Relaxed surfaces of TaMo2Te4 (P-1)

Miller indices refer to the conventional cell with roughly a = 7.2 Å, b = 7.2 Å, c = 7.3 Å, alpha = 92.3°, beta = 92.5°, gamma = 92.4°. A slab's termination, or an adsorbate's site, needn't be the most stable one. Unless it was free, the lattice is the bulk crystal's, which may come from another functional.

A (010) slab (8 Mo, 4 Ta and 16 Te atoms), relaxed in r2SCAN:
28
Lattice="7.0988 0 0 0.2803 7.3755 0 0 0 27.5929" pbc="T T F"
Te 2.75 2.044 7.387
Te 1.554 5.826 8.069
Te 6.162 2.868 8.54
Mo 3.781 4.307 8.485
Te 5.268 6.533 9.251
Mo 1.694 3.483 9.57
Ta 3.883 1.659 9.902
Ta 2.869 6.008 10.496
Mo 5.143 4.195 10.827
Te 1.511 1.157 11.124
Te 0.651 4.815 11.839
Mo 3.035 3.363 12.014
Te 5.337 1.834 12.233
Te 4.119 5.773 12.955
Te 2.526 2.42 14.638
Te 1.308 6.36 15.36
Mo 3.609 4.831 15.579
Te 5.994 3.379 15.754
Te 5.134 7.037 16.469
Mo 1.502 3.999 16.765
Ta 3.775 2.186 17.097
Ta 2.761 6.535 17.691
Mo 4.95 4.711 18.023
Te 1.376 1.661 18.342
Mo 2.863 3.887 19.108
Te 0.482 5.325 19.053
Te 5.091 2.367 19.524
Te 3.894 6.15 20.206

A (100) slab (8 Mo, 4 Ta and 16 Te atoms), relaxed in r2SCAN:
28
Lattice="7.176 0 0 -0.4062 7.3696 0 0 0 27.3772" pbc="T T F"
Te 4.976 2.709 7.438
Te 1.42 1.491 7.978
Te 4.054 6.256 8.362
Mo 2.701 3.827 8.491
Te 0.443 5.232 9.272
Ta 3.687 1.306 9.536
Mo 5.06 4.021 9.85
Mo 1.482 2.848 10.425
Ta 2.843 5.588 10.755
Te 6.102 1.67 10.932
Te 2.492 0.667 11.902
Mo 3.866 3.102 11.873
Te 5.152 5.52 12.208
Te 1.408 4.252 12.793
Te 4.634 2.537 14.585
Te 0.891 1.269 15.169
Mo 2.177 3.687 15.504
Te 3.551 6.122 15.476
Te -0.059 5.119 16.446
Ta 3.2 1.201 16.622
Mo 4.561 3.942 16.952
Mo 0.983 2.769 17.527
Ta 2.356 5.484 17.841
Te 5.6 1.558 18.105
Mo 3.342 2.963 18.886
Te 1.989 0.533 19.015
Te 4.622 5.299 19.399
Te 1.066 4.081 19.939

A (001) slab (8 Mo, 4 Ta and 16 Te atoms), relaxed in r2SCAN:
28
Lattice="7.176 0 0 0.3634 7.0895 0 0 0 27.7286" pbc="T T F"
Te 2.795 1.857 7.402
Te 1.63 5.729 8.096
Ta 3.842 4.195 8.27
Te 6.33 2.853 8.418
Te 5.345 6.37 9.225
Mo 1.731 3.323 9.559
Mo 4.055 1.888 9.902
Mo 2.979 5.494 10.501
Mo 5.321 3.986 10.758
Te 1.669 1.021 11.086
Te 0.697 4.517 11.897
Te 5.395 1.691 12.305
Ta 3.091 3.181 12.334
Te 4.344 5.552 12.901
Te 2.383 2.14 14.828
Ta 3.636 4.511 15.394
Te 1.332 6.002 15.424
Te 6.03 3.176 15.832
Te 5.058 6.671 16.643
Mo 1.406 3.706 16.97
Mo 3.748 2.198 17.228
Mo 2.672 5.804 17.826
Mo 4.996 4.369 18.17
Te 1.382 1.322 18.503
Te 0.397 4.84 19.311
Ta 2.885 3.497 19.459
Te 5.097 1.963 19.633
Te 3.932 5.835 20.327

A (110) slab (12 Mo, 6 Ta and 24 Te atoms), relaxed in r2SCAN:
42
Lattice="7.3808 0 0 0.1254 10.3484 0 0 0 30.4744" pbc="T T F"
Te 1.629 10.337 7.415
Te 5.182 1.449 7.847
Mo 3.913 9.59 8.751
Mo 2.88 1.412 9.328
Te 2.661 7.248 9.47
Te 6.238 8.358 9.689
Ta 1.295 9.656 10.097
Ta 5.52 0.569 10.521
Te 0.604 1.862 10.884
Te 4.234 3.12 11.037
Mo 3.954 8.768 11.382
Mo 2.951 0.722 11.977
Te 1.17 5.105 12.352
Te 1.526 8.821 12.74
Te 5.004 6.567 12.833
Te 5.447 10.316 13.177
Mo 3.485 4.286 13.591
Mo 2.568 6.606 14.216
Te 2.235 1.922 14.472
Te 5.853 3.204 14.584
Ta 0.961 4.438 14.999
Ta 5.216 5.713 15.476
Te 0.324 6.947 15.891
Te 3.942 8.23 16.003
Mo 3.609 3.546 16.259
Mo 2.693 5.866 16.883
Te 0.856 10.184 17.298
Te 1.173 3.585 17.641
Te 4.651 1.331 17.735
Te 5.007 5.047 18.122
Mo 3.226 9.43 18.498
Mo 2.224 1.383 19.092
Te 1.943 7.031 19.438
Te 5.573 8.289 19.59
Ta 0.657 9.583 19.953
Ta 4.882 0.496 20.378
Te 7.32 1.794 20.786
Te 3.516 2.904 21.004
Mo 3.297 8.74 21.147
Mo 2.264 0.562 21.724
Te 0.996 8.703 22.627
Te 4.673 10.163 23.059
